Relaxed structures from a DFT study of F on O's site in amorphous In-Ga-Zn oxide (In:Ga:Zn = 1:2:1)

They can include metastable forms and reference structures, such as a clean host or a free molecule. Learned potentials proposed many of the starting structures, and made any amorphous part.

A periodic cell (FGa36In18O98Zn18, charge +1), relaxed in r2SCAN:
171
Lattice="12.9681 0 0 0 12.9681 0 0 0 12.9681" pbc="T T T"
O 12.907 1.494 0.118
Ga 11.425 8.385 0.111
Ga 5.832 10.717 0.084
Ga 1.222 6.336 0.228
O 2.682 7.608 0.227
O 12.77 4.947 0.423
O 11.669 10.239 0.353
O 2.286 12.829 0.425
O 5.192 5.242 0.498
O 6.854 9.241 0.644
Zn 2.612 3.57 0.656
O 9.706 8.239 0.787
Ga 8.633 9.805 0.756
O 0.006 7.706 0.868
In 11.018 1.442 0.978
F 3.981 2.151 1.011
O 7.243 11.735 1.125
O 4.733 11.905 1.069
O 7.662 3.641 1.167
Ga 9.202 6.489 1.2
O 2.292 5.29 1.343
O 1.821 10.21 1.342
Ga 1.159 0.964 1.399
Zn 3.823 6.497 1.377
O 9.074 1.093 1.561
Ga 6.542 5.029 1.722
O 7.485 6.581 1.771
Ga 0.008 4.106 2.038
O 1.363 2.691 2.111
Ga 0.82 8.891 2.063
Ga 11.277 10.95 2.068
Zn 6.392 8.162 2.226
O 11.672 12.709 2.188
O 11.489 3.012 2.307
O 10.44 5.841 2.344
O 9.46 10.611 2.277
Ga 6.074 12.559 2.322
Ga 7.979 2.263 2.396
In 2.935 11.644 2.405
O 6.384 1.419 2.465
O 4.62 7.584 2.752
O 1.21 12.803 2.843
Zn 4.621 1.971 2.945
O 12.281 9.647 2.946
O 1.748 7.92 3.309
O 4.294 0.087 3.351
O 6.231 4.709 3.482
O 0.525 4.746 3.721
O 8.826 3.041 3.833
O 3.667 3.351 3.768
O 7.331 8.769 3.815
Ga 12.629 0.076 3.914
Ga 3.466 8.478 3.861
O 3.614 10.352 3.949
O 6.695 11.736 3.864
Ga 10.688 2.848 3.971
Ga 10.657 6.119 4.095
In 8.393 10.599 4.133
In 1.71 3.042 4.26
Zn 0.707 6.642 4.281
O 11.229 1.216 4.541
Ga 4.856 4.368 4.68
O 11.848 7.389 4.712
Ga 11.711 9.466 4.707
O 11.051 4.418 4.936
O 11.984 11.578 4.913
O 0.956 1.243 4.975
In 7.763 4.33 5.098
O 9.101 6.393 5.106
O 9.907 9.434 5.107
In 5.1 12.218 5.074
Ga 7.627 7.619 5.156
O 6.018 3.188 5.544
O 3.314 8.291 5.721
O 6.788 6.127 5.89
Zn 10.548 12.809 5.878
O 4.083 5.333 6.038
Zn 3.004 10.184 5.952
O 1.662 11.526 6.084
Ga 1.977 0.386 6.197
O 8.787 11.511 6.176
O 1.57 3.615 6.324
In 12.64 4.511 6.328
O 0.849 6.362 6.26
O 12.71 9.427 6.282
O 3.77 0.335 6.444
O 6.175 0.374 6.649
O 9.362 1.225 6.694
Zn 2.744 6.718 6.659
O 7.627 8.722 6.665
O 4.884 10.728 6.67
Ga 12.96 11.188 6.802
Ga 9.196 9.732 6.88
O 8.827 4.131 6.953
In 12.343 7.596 7.141
Ga 5.488 5.854 7.173
In 9.37 6.226 7.25
In 5.533 2.391 7.352
Ga 9.994 2.715 7.418
O 11.852 2.835 7.426
Zn 5.878 9.208 7.402
O 11.606 12.211 7.468
O 10.248 8.148 7.624
O 11.425 5.676 7.666
In 8.011 12.966 7.652
Ga 4.942 12.286 7.766
O 1.223 0.706 7.88
Ga 2.479 3.923 7.88
O 5.224 7.431 8.029
O 5.968 4.446 8.186
O 3.729 2.638 8.365
O 2.698 5.691 8.408
Ga 0.091 2.008 8.568
O 9.184 10.325 8.681
O 0.91 10.967 8.654
O 7.015 1.955 8.807
Zn 10.582 11.749 8.943
O 6.475 12.123 8.943
O 3.723 11.938 9.11
Ga 1.942 12.431 9.106
O 1.242 3.348 9.205
In 7.702 3.977 9.158
O 12.752 8.195 9.156
O 9.702 3.074 9.266
Zn 10.731 4.776 9.348
O 8.946 5.774 9.3
O 5.946 9.512 9.484
O 9.176 12.929 9.56
In 10.349 8.634 9.726
Ga 5.434 7.777 9.844
Ga 0.296 9.845 9.947
O 12.187 1.497 10.134
Ga 2.958 5.979 10.211
In 7.775 10.394 10.278
O 11.438 10.419 10.261
Zn 4.791 10.917 10.334
In 6.557 0.709 10.448
In 3.251 2.434 10.426
O 3.667 7.674 10.444
O 1.965 0.621 10.524
Zn 12.742 6.762 10.496
In 10.089 1.521 10.651
O 11.972 4.932 10.711
O 8.531 8.472 10.655
O 4.031 4.59 10.809
O 6.318 6.623 10.93
Zn 0.656 4.029 11.074
Zn 8.313 6.625 11.092
O 7.103 4.047 11.231
O 4.751 1.242 11.282
O 1.407 6.015 11.262
O 1.501 9.661 11.314
Ga 0.383 0.799 11.443
O 11.331 7.717 11.403
O 6.488 11.63 11.485
O 12.95 11.979 11.634
O 8.01 1.509 11.745
Ga 5.59 5.08 11.652
O 1.943 2.951 11.95
Ga 3.029 8.76 11.862
Ga 11.171 11.353 11.903
O 4.361 10.023 12.001
O 10.507 0.108 12.248
O 9.161 10.814 12.186
O 10.17 2.959 12.34
Ga 8.351 3.406 12.443
Zn 11.055 4.765 12.464
O 9.211 5.542 12.532
Zn 1.295 11.123 12.719
Zn 4.006 0.387 12.782
In 8.486 12.796 12.923

A periodic cell (FGa36In18O98Zn18, charge +1), relaxed in HSE06:
171
Lattice="12.9681 0 0 0 12.9681 0 0 0 12.9681" pbc="T T T"
O 12.904 1.481 0.114
Ga 11.419 8.397 0.117
Ga 5.833 10.717 0.079
Ga 1.219 6.341 0.229
O 2.678 7.611 0.205
O 12.764 4.955 0.431
O 11.649 10.249 0.369
O 2.291 12.835 0.423
O 5.218 5.259 0.486
Zn 2.607 3.567 0.643
O 6.857 9.26 0.671
O 9.709 8.252 0.806
Ga 8.635 9.813 0.77
O 0.003 7.719 0.862
In 11.022 1.435 0.978
F 4.002 2.163 1.013
O 7.235 11.757 1.109
O 4.734 11.898 1.074
O 7.649 3.621 1.16
Ga 9.199 6.504 1.213
O 2.3 5.293 1.319
Zn 3.829 6.504 1.347
Ga 1.161 0.963 1.392
O 1.801 10.221 1.354
O 9.076 1.118 1.538
Ga 6.549 5.022 1.72
O 7.486 6.573 1.796
Ga 0.014 4.096 2.029
O 1.367 2.687 2.103
Ga 0.805 8.899 2.067
Ga 11.264 10.957 2.083
Zn 6.391 8.159 2.246
O 11.658 12.714 2.199
O 11.489 3.009 2.297
O 9.447 10.622 2.296
Ga 6.076 12.549 2.327
Ga 7.979 2.263 2.405
O 10.413 5.851 2.372
In 2.929 11.64 2.412
O 6.398 1.403 2.505
O 4.608 7.58 2.745
O 1.205 12.802 2.83
Zn 4.622 1.957 2.948
O 12.266 9.651 2.955
O 1.727 7.91 3.297
O 4.304 0.067 3.359
O 6.226 4.648 3.466
O 0.539 4.737 3.703
O 8.833 3.05 3.835
O 3.668 3.318 3.808
Ga 3.443 8.462 3.846
O 7.345 8.763 3.83
Ga 12.635 0.083 3.914
O 3.579 10.327 3.921
O 6.7 11.73 3.869
Ga 10.697 2.859 3.964
Ga 10.647 6.117 4.114
In 8.387 10.588 4.149
In 1.708 3.051 4.263
Zn 0.692 6.631 4.279
O 11.25 1.238 4.546
Ga 4.86 4.358 4.684
O 11.839 7.389 4.709
Ga 11.698 9.43 4.708
O 11.077 4.421 4.933
O 11.996 11.594 4.916
O 0.991 1.243 4.958
In 7.757 4.317 5.107
O 9.904 9.448 5.125
In 5.148 12.277 5.09
O 9.111 6.398 5.151
Ga 7.636 7.611 5.166
O 6.02 3.198 5.571
O 3.3 8.285 5.704
O 6.755 6.116 5.822
Zn 3.029 10.195 5.916
Zn 10.561 12.826 5.883
O 4.084 5.326 6.038
O 1.663 11.521 6.094
Ga 1.98 0.375 6.192
O 8.761 11.499 6.192
O 1.554 3.63 6.325
In 12.634 4.514 6.348
O 0.83 6.367 6.264
O 12.689 9.423 6.281
O 3.771 0.322 6.445
O 4.905 10.751 6.647
O 6.172 0.409 6.667
O 9.352 1.221 6.698
Zn 2.738 6.712 6.652
O 7.632 8.704 6.675
Ga 12.95 11.187 6.774
O 8.843 4.136 6.941
Ga 9.187 9.728 6.894
Ga 5.498 5.857 7.147
In 12.354 7.606 7.162
In 9.403 6.219 7.267
In 5.546 2.423 7.381
Ga 9.984 2.71 7.418
O 11.84 2.84 7.439
Zn 5.88 9.216 7.393
O 11.603 12.198 7.464
O 10.257 8.147 7.649
In 8.005 12.962 7.649
O 11.44 5.682 7.678
Ga 4.927 12.293 7.763
O 1.224 0.709 7.87
Ga 2.469 3.921 7.882
O 5.234 7.428 8.009
O 6.003 4.468 8.175
O 3.735 2.658 8.374
O 2.691 5.684 8.412
Ga 0.086 1.999 8.565
O 9.174 10.321 8.696
O 0.898 10.975 8.655
O 7.002 1.976 8.833
Zn 10.577 11.747 8.941
O 6.458 12.143 8.934
O 3.713 11.926 9.102
Ga 1.937 12.428 9.093
O 1.23 3.342 9.195
In 7.708 3.983 9.173
O 12.766 8.201 9.159
O 9.694 3.066 9.262
O 8.951 5.762 9.293
Zn 10.736 4.757 9.352
O 5.957 9.5 9.474
O 9.181 12.949 9.538
In 10.356 8.651 9.735
Ga 5.437 7.765 9.821
Ga 0.298 9.852 9.945
O 12.181 1.487 10.128
Ga 2.962 5.974 10.21
In 7.774 10.365 10.291
O 11.439 10.428 10.266
Zn 4.8 10.906 10.319
In 6.546 0.699 10.441
In 3.25 2.421 10.424
O 3.678 7.665 10.436
O 1.949 0.624 10.505
Zn 12.739 6.769 10.508
In 10.089 1.516 10.641
O 11.966 4.941 10.719
O 8.55 8.472 10.662
O 4.041 4.593 10.807
O 6.325 6.617 10.905
Zn 0.663 4.042 11.056
Zn 8.322 6.622 11.095
O 7.116 4.05 11.237
O 4.743 1.226 11.268
O 1.41 6.016 11.258
O 1.518 9.673 11.298
Ga 0.375 0.789 11.436
O 11.345 7.757 11.401
O 6.494 11.607 11.468
Ga 5.599 5.085 11.645
O 12.948 11.976 11.645
O 7.988 1.479 11.744
Ga 3.036 8.759 11.845
O 1.949 2.955 11.931
Ga 11.173 11.354 11.912
O 4.366 10.02 11.993
O 10.504 0.111 12.241
O 9.16 10.82 12.201
O 10.144 2.951 12.319
Ga 8.321 3.336 12.443
Zn 11.039 4.76 12.467
O 9.229 5.583 12.549
Zn 1.315 11.125 12.713
Zn 4.018 0.389 12.796
In 8.498 12.793 12.928

A periodic cell (FGa36In18O98Zn18, charge -1), relaxed in r2SCAN:
171
Lattice="12.9681 0 0 0 12.9681 0 0 0 12.9681" pbc="T T T"
O 12.914 1.52 0.048
Ga 5.795 10.764 0.095
Ga 1.162 6.357 0.241
Ga 11.302 8.324 0.158
O 4.898 5.085 0.278
O 2.613 7.642 0.253
O 2.295 12.854 0.345
O 11.534 10.181 0.395
O 12.774 4.934 0.459
Zn 2.993 3.712 0.637
O 6.793 9.283 0.666
O 9.561 8.148 0.798
Ga 8.58 9.778 0.795
O 12.897 7.709 0.886
In 11.046 1.44 0.981
F 4.165 2.106 1.048
O 7.507 3.582 1.15
O 7.167 11.832 1.122
O 4.684 11.926 1.084
Ga 8.958 6.396 1.173
Ga 1.259 1.091 1.296
O 2.199 5.319 1.397
O 7.151 6.416 1.427
Zn 3.72 6.523 1.428
O 1.78 10.249 1.36
O 9.077 1.136 1.542
Ga 6.202 4.854 1.603
O 1.625 2.741 2.003
Ga 0.768 8.919 2.042
Ga 0.289 4.071 2.059
Ga 11.189 10.959 2.116
Zn 6.346 8.061 2.182
O 11.606 12.703 2.193
O 11.691 2.977 2.285
O 10.198 5.742 2.296
O 9.377 10.586 2.306
Ga 7.961 2.256 2.413
In 2.889 11.723 2.404
Ga 6.011 12.617 2.366
O 6.398 1.429 2.72
O 4.548 7.621 2.746
O 1.169 12.901 2.732
O 4.996 4.199 2.848
O 12.239 9.662 2.945
Zn 4.596 2.182 3.146
O 4.263 0.162 3.348
O 1.713 7.953 3.281
O 7.48 8.55 3.644
O 8.891 3.089 3.765
O 0.703 4.641 3.813
Ga 3.407 8.549 3.846
O 6.578 11.598 3.834
Ga 12.655 0.169 3.893
Ga 10.764 2.856 3.882
O 3.548 10.416 3.948
Ga 10.626 6.065 4.002
O 6.726 5.807 4.195
Zn 0.781 6.564 4.223
In 8.257 10.433 4.182
In 2.246 2.986 4.315
O 11.203 1.232 4.522
O 11.885 7.301 4.507
Ga 5.192 4.802 4.575
Ga 11.677 9.22 4.647
O 0.976 1.304 4.935
O 11.092 4.409 4.857
O 12.046 11.668 4.901
O 9.199 6.365 5.131
Ga 7.538 7.376 5.06
O 9.931 9.445 5.105
In 5.032 12.212 5.051
In 8.004 4.374 5.167
O 6.119 3.382 5.434
O 3.281 8.332 5.696
Zn 10.516 12.751 5.815
O 4.317 5.548 6.006
Zn 2.976 10.205 5.99
O 1.629 11.524 6.123
O 8.765 11.52 6.145
Ga 1.911 0.402 6.18
In 12.724 4.48 6.187
O 0.876 6.395 6.218
O 12.688 9.347 6.208
O 7.499 8.956 6.309
O 3.709 0.312 6.437
O 1.631 3.615 6.372
O 6.13 0.44 6.572
Zn 2.802 6.721 6.636
Ga 12.866 11.157 6.641
O 9.405 1.169 6.722
O 7.297 6.321 6.696
O 4.838 10.757 6.678
Ga 9.142 9.717 6.842
O 8.936 4.056 7.011
In 5.552 2.474 7.23
In 12.379 7.559 7.2
Ga 5.623 5.908 7.316
In 9.345 6.234 7.309
Ga 10.082 2.64 7.435
O 11.917 2.861 7.431
Zn 5.881 9.221 7.35
O 11.526 12.088 7.447
In 7.955 0.001 7.601
O 11.465 5.654 7.624
O 10.23 8.155 7.622
Ga 4.863 12.344 7.74
O 1.183 0.701 7.876
Ga 2.479 3.908 7.938
O 5.095 7.5 8.043
O 3.754 2.611 8.319
O 5.95 4.404 8.256
O 2.636 5.711 8.376
Ga 0.11 2.022 8.601
O 7.039 1.948 8.717
O 9.095 10.274 8.664
O 0.861 10.931 8.667
Zn 10.499 11.706 8.926
O 6.39 12.178 8.892
In 7.765 3.938 9.117
O 3.669 11.938 9.102
Ga 1.883 12.397 9.078
O 12.705 8.172 9.212
O 9.76 3.02 9.279
O 1.289 3.306 9.306
Zn 10.831 4.718 9.315
O 9.042 5.707 9.377
O 5.946 9.542 9.477
O 9.1 12.873 9.582
In 10.31 8.594 9.725
Ga 5.387 7.83 9.847
Ga 0.242 9.855 9.978
O 12.134 1.424 10.098
Ga 2.905 6.005 10.174
In 7.765 10.38 10.316
O 11.362 10.386 10.28
Zn 4.782 10.959 10.318
In 6.559 0.737 10.393
In 3.217 2.4 10.393
O 1.893 0.602 10.504
Zn 12.679 6.716 10.546
O 3.632 7.684 10.474
O 3.996 4.586 10.61
In 10.044 1.479 10.666
O 8.499 8.436 10.669
O 11.997 4.854 10.764
O 6.288 6.608 10.85
Zn 8.287 6.569 11.059
O 4.746 1.236 11.235
O 7.079 4.022 11.181
Zn 0.703 4.01 11.251
O 1.39 6.035 11.279
O 1.458 9.659 11.34
Ga 0.302 0.713 11.409
O 11.255 7.666 11.438
Ga 5.532 5.043 11.491
O 6.452 11.64 11.463
O 7.994 1.513 11.721
O 12.886 11.909 11.661
Ga 2.997 8.778 11.879
Ga 11.099 11.297 11.935
O 2.109 3.017 12.034
O 4.334 10.039 11.989
O 9.092 10.798 12.213
O 10.487 0.079 12.259
O 10.143 2.93 12.375
Ga 8.332 3.467 12.452
Zn 11.052 4.712 12.533
O 9.151 5.442 12.513
Zn 1.316 11.153 12.718
Zn 4.047 0.434 12.795
In 8.462 12.821 12.936

A periodic cell (FGa36In18O98Zn18, charge -1), relaxed in HSE06:
171
Lattice="12.9681 0 0 0 12.9681 0 0 0 12.9681" pbc="T T T"
O 12.897 1.491 0.052
Ga 5.797 10.763 0.091
Ga 1.169 6.353 0.249
O 2.613 7.643 0.231
Ga 11.31 8.337 0.157
O 4.97 5.152 0.269
O 2.287 12.853 0.344
O 11.521 10.192 0.405
O 12.769 4.945 0.483
Zn 2.889 3.66 0.639
O 6.801 9.297 0.687
O 9.576 8.152 0.803
Ga 8.589 9.777 0.801
O 12.902 7.718 0.876
In 11.036 1.423 0.98
F 4.145 2.122 1.039
O 7.519 3.576 1.147
O 4.679 11.917 1.082
O 7.152 11.854 1.105
Ga 8.983 6.401 1.183
Ga 1.232 1.058 1.303
O 2.231 5.314 1.364
Zn 3.76 6.513 1.359
O 1.759 10.255 1.371
O 9.072 1.138 1.533
O 7.192 6.416 1.488
Ga 6.231 4.861 1.601
O 1.572 2.721 1.991
Ga 0.756 8.922 2.05
Ga 0.24 4.051 2.066
Ga 11.179 10.96 2.129
Zn 6.352 8.062 2.204
O 11.604 12.702 2.198
O 11.648 2.97 2.278
O 10.209 5.747 2.312
O 9.368 10.586 2.318
Ga 7.958 2.251 2.413
In 2.891 11.708 2.41
Ga 6.007 12.611 2.366
O 6.396 1.425 2.715
O 4.542 7.61 2.721
O 1.171 12.88 2.739
O 5.045 4.207 2.854
O 12.221 9.656 2.953
Zn 4.594 2.192 3.138
O 1.694 7.937 3.271
O 4.274 0.139 3.35
O 7.471 8.558 3.677
O 8.88 3.083 3.774
O 0.699 4.634 3.792
Ga 3.394 8.52 3.82
O 6.598 11.619 3.843
Ga 12.662 0.169 3.901
Ga 10.751 2.847 3.888
O 3.526 10.38 3.913
Ga 10.622 6.049 4.018
O 6.738 5.808 4.247
Zn 0.765 6.554 4.225
In 8.251 10.429 4.196
In 2.235 2.997 4.318
O 11.213 1.234 4.527
O 11.871 7.292 4.507
Ga 5.203 4.798 4.582
Ga 11.658 9.194 4.648
O 0.996 1.295 4.929
O 11.107 4.395 4.859
O 12.052 11.675 4.899
Ga 7.552 7.377 5.083
O 9.926 9.464 5.121
In 5.086 12.281 5.065
In 8.003 4.367 5.179
O 9.203 6.354 5.15
O 6.124 3.388 5.461
O 3.273 8.322 5.669
Zn 10.52 12.755 5.826
Zn 3.007 10.214 5.935
O 4.327 5.543 6.01
O 1.633 11.513 6.132
Ga 1.916 0.385 6.175
In 12.71 4.487 6.211
O 0.858 6.395 6.227
O 12.665 9.338 6.205
O 8.751 11.524 6.166
O 7.506 8.961 6.322
O 3.711 0.309 6.437
O 1.614 3.632 6.369
O 6.131 0.475 6.587
Zn 2.803 6.721 6.632
O 4.857 10.785 6.649
Ga 12.864 11.146 6.619
O 9.398 1.174 6.725
O 7.312 6.348 6.729
Ga 9.135 9.726 6.858
O 8.94 4.06 7.011
In 12.378 7.565 7.212
In 5.562 2.499 7.256
Ga 5.634 5.917 7.31
In 9.347 6.238 7.321
Zn 5.878 9.233 7.34
Ga 10.072 2.64 7.441
O 11.907 2.864 7.445
O 11.53 12.066 7.439
In 7.951 0.014 7.605
O 11.461 5.663 7.624
O 10.229 8.154 7.644
Ga 4.852 12.349 7.739
O 1.184 0.698 7.868
Ga 2.471 3.908 7.932
O 5.088 7.506 8.028
O 3.758 2.63 8.324
O 5.968 4.42 8.259
O 2.637 5.702 8.383
Ga 0.105 2.006 8.596
O 7.03 1.965 8.736
O 9.092 10.272 8.685
O 0.858 10.933 8.674
Zn 10.501 11.704 8.924
O 6.375 12.208 8.887
In 7.769 3.943 9.125
O 3.663 11.925 9.094
Ga 1.882 12.392 9.068
O 12.715 8.178 9.208
O 9.753 3.017 9.28
O 1.28 3.299 9.284
Zn 10.826 4.712 9.312
O 9.041 5.696 9.373
O 5.96 9.535 9.469
O 9.116 12.899 9.552
In 10.319 8.61 9.73
Ga 5.383 7.829 9.825
Ga 0.244 9.858 9.977
O 12.132 1.423 10.099
Ga 2.913 5.998 10.177
In 7.768 10.348 10.335
O 11.366 10.392 10.285
Zn 4.797 10.954 10.307
In 6.553 0.739 10.392
In 3.219 2.388 10.384
O 1.883 0.603 10.485
O 3.639 7.677 10.468
O 4.002 4.585 10.628
Zn 12.687 6.732 10.557
In 10.039 1.478 10.662
O 8.524 8.434 10.682
O 11.989 4.873 10.761
O 6.295 6.608 10.813
Zn 8.292 6.564 11.05
O 4.736 1.22 11.224
Zn 0.707 4.022 11.19
O 7.096 4.03 11.183
O 1.394 6.031 11.276
O 1.469 9.664 11.327
Ga 0.302 0.71 11.406
O 11.27 7.698 11.433
O 6.463 11.618 11.449
Ga 5.548 5.055 11.483
O 7.987 1.495 11.713
O 12.883 11.91 11.666
Ga 3.002 8.777 11.866
Ga 11.101 11.302 11.94
O 2.082 3 11.991
O 4.342 10.033 11.98
O 9.089 10.801 12.224
O 10.475 0.077 12.252
O 10.135 2.923 12.362
Ga 8.339 3.473 12.454
Zn 11.059 4.7 12.53
O 9.158 5.447 12.525
Zn 1.32 11.147 12.714
Zn 4.041 0.434 12.804
In 8.46 12.822 12.933
